Relaxed surfaces of Cd2OS (I-42d)

Miller indices refer to the conventional cell with roughly a = 5.6 Å, c = 11.0 Å. A slab's termination, or an adsorbate's site, needn't be the most stable one. Unless it was free, the lattice is the bulk crystal's, which may come from another functional.

A (110) slab (12 Cd, 6 O and 6 S atoms), relaxed in r2SCAN:
24
Lattice="6.6478 0 0 -2.1352 6.2955 0 0 0 24.4701" pbc="T T F"
S -2.055 6.22 7.084
O 2.127 3.248 7.571
Cd 0.285 2.278 7.669
Cd 2.436 5.302 7.827
Cd 3.228 2.224 9.116
O 3.296 0.034 9.277
Cd -0.98 5.734 9.361
S 5.505 3.199 9.481
Cd 2.341 5.714 11.074
O 6.61 0.023 11.159
S 2.199 3.183 11.287
Cd -0.114 2.186 11.602
Cd -1.182 5.334 12.868
S 3.267 0.035 13.183
O 5.542 3.171 13.311
Cd 3.409 2.566 13.396
S 6.573 0.051 14.989
Cd 0.088 2.586 15.109
O 2.228 3.182 15.193
Cd 2.16 5.372 15.354
Cd 3.504 2.154 16.643
Cd -0.783 5.426 16.801
O 3.195 0.101 16.899
S -0.988 3.072 17.386

A (102) slab (24 Cd, 12 O and 12 S atoms), relaxed in r2SCAN:
48
Lattice="5.4771 0 0 0 15.3873 0 0 0 24.4012" pbc="T T F"
S 2.826 1.802 7.014
S 2.713 13.375 7.071
Cd 1.797 3.937 7.536
O 2.684 5.808 7.612
O 2.647 9.707 7.623
Cd 2.005 7.752 7.704
Cd 1.382 15.349 7.763
Cd 1.52 11.441 7.982
Cd 4.219 13.459 9.109
Cd 4.102 9.848 9.224
Cd 3.963 1.667 9.296
S 5.445 3.726 9.254
S 5.44 7.722 9.264
O 5.382 15.341 9.323
Cd 3.928 5.73 9.394
O 5.393 11.611 9.42
Cd 1.194 0.191 11.127
O 2.647 1.86 11.1
S 2.639 13.476 11.136
Cd 1.607 3.827 11.205
O 2.706 5.735 11.266
S 2.648 9.636 11.324
Cd 1.329 7.46 11.4
Cd 0.978 11.568 11.383
Cd 3.717 1.817 13.019
Cd 4.067 5.925 13.001
S 5.386 3.749 13.077
O 5.444 7.65 13.136
Cd 4.346 9.558 13.196
O 5.386 11.525 13.301
Cd 3.932 13.194 13.274
S 5.378 15.297 13.265
O 2.654 1.774 14.981
Cd 1.189 7.656 15.008
S 2.701 5.663 15.137
S 2.706 9.659 15.147
Cd 1.224 11.718 15.105
O 2.643 13.432 15.079
Cd 1.363 3.538 15.177
Cd 1.48 15.314 15.292
Cd 4.258 1.945 16.419
Cd 4.121 13.424 16.638
Cd 4.744 5.633 16.697
O 5.386 3.678 16.778
O 5.422 7.577 16.789
Cd 4.536 9.449 16.865
S 5.452 0.011 17.33
S 0.087 11.584 17.387

A (101) slab (24 Cd, 12 O and 12 S atoms), relaxed in r2SCAN with the first 22 atoms held:
48
Lattice="5.4771 0 0 0 12.115 0 0 0 29.0362" pbc="T T F"
S 0 2.343 11.465
S 2.739 8.401 11.465
Cd 3.819 0.519 12.075
Cd 1.081 6.577 12.075
S 2.739 4.753 12.686
S 0 10.81 12.686
Cd 1.369 2.799 13.554
Cd 4.108 8.856 13.554
O 2.739 1.105 13.907
O 0 7.163 13.907
Cd 4.396 5.339 14.518
Cd 1.658 11.396 14.518
O 0 3.515 15.129
O 2.739 9.572 15.129
Cd 4.108 1.821 15.482
Cd 1.369 7.879 15.482
S 2.739 5.925 16.35
S 0 11.982 16.35
Cd 1.081 4.101 16.961
Cd 3.819 10.158 16.961
S 2.739 2.277 17.571
S 0 8.334 17.571
S 0.878 0.121 7.526
S 2.622 7.589 7.556
Cd 1.443 9.75 7.722
Cd 1.636 5.657 8.843
Cd 4.416 11.657 8.936
O 2.538 3.771 9.147
O 5.379 9.69 9.264
Cd 1.67 1.823 9.439
Cd 4.303 7.829 9.512
O 2.796 -0.001 10.217
O 5.426 6.049 10.19
Cd 4.112 4.277 10.556
Cd 1.446 10.404 10.708
Cd 4.184 6.331 18.328
Cd 1.374 0.343 18.48
O 0.058 4.621 18.819
O 2.688 10.686 18.846
Cd 1.565 8.906 19.525
Cd 4.409 2.797 19.597
O 2.64 7.045 19.772
O 5.276 0.849 19.889
Cd 1.678 5.078 20.1
Cd 4.375 11.078 20.193
Cd 4.182 6.985 21.314
S 3.617 4.499 21.511
S 5.36 9.146 21.48

A (103) slab (32 Cd, 16 O and 16 S atoms), relaxed in r2SCAN with the first 22 atoms held:
64
Lattice="10.2073 0 0 2.9389 10.5525 0 0 0 26.4182" pbc="T T F"
O 7.885 0.647 11.328
O 9.354 5.923 11.328
Cd 9.992 1.182 11.704
Cd 11.461 6.458 11.704
O 2.781 4.911 12.081
O 4.251 10.187 12.081
Cd 3.264 0.512 12.615
Cd 4.734 5.789 12.615
S 6.415 3.899 12.833
S 7.885 9.175 12.833
Cd 8.677 4.99 13.209
Cd 10.147 10.266 13.209
S 10.05 2.887 13.585
S 11.519 8.163 13.585
Cd 2.259 3.635 13.803
Cd 3.728 8.911 13.803
O 3.477 1.875 14.338
O 4.946 7.151 14.338
Cd 5.584 2.41 14.714
Cd 7.053 7.686 14.714
O 7.111 0.862 15.09
O 8.58 6.139 15.09
S 8.384 0.598 7.198
S 9.508 5.324 7.172
Cd 8.503 3.017 7.419
Cd 0.426 0.62 8.134
Cd 11.782 5.768 8.052
O 3.306 4.686 8.499
O 4.896 9.91 8.6
Cd 5.319 4.915 8.959
Cd 6.9 10.185 9.021
O 7.083 3.709 9.062
O 8.642 9.1 9.209
Cd 10.56 9.985 9.416
Cd 8.932 4.818 9.601
S 12.054 7.856 9.608
S 10.568 2.69 9.733
Cd 2.665 3.589 10.271
Cd 4.137 8.769 10.297
S 4.247 1.676 10.536
S 5.782 6.868 10.515
Cd 6.682 2.383 10.789
Cd 8.208 7.734 10.776
Cd 9.051 1.688 15.601
Cd 10.482 7.128 15.674
S 1.921 5.142 15.881
S 3.493 10.383 15.888
Cd 2.914 0.599 16.134
Cd 4.285 5.973 16.136
S 5.774 3.999 16.692
Cd 8.249 4.949 16.778
S 7.341 9.186 16.811
Cd 9.721 10.24 17.029
O 10.933 8.504 17.232
O 9.284 3.061 17.315
Cd 1.194 3.237 17.362
Cd 2.781 8.487 17.477
O 2.745 1.953 17.85
O 4.396 7.254 17.889
Cd 4.711 2.247 18.32
Cd 6.429 7.273 18.347
Cd 7.781 3.219 19.013
S 6.641 1.085 19.24
S 8.138 5.705 19.218
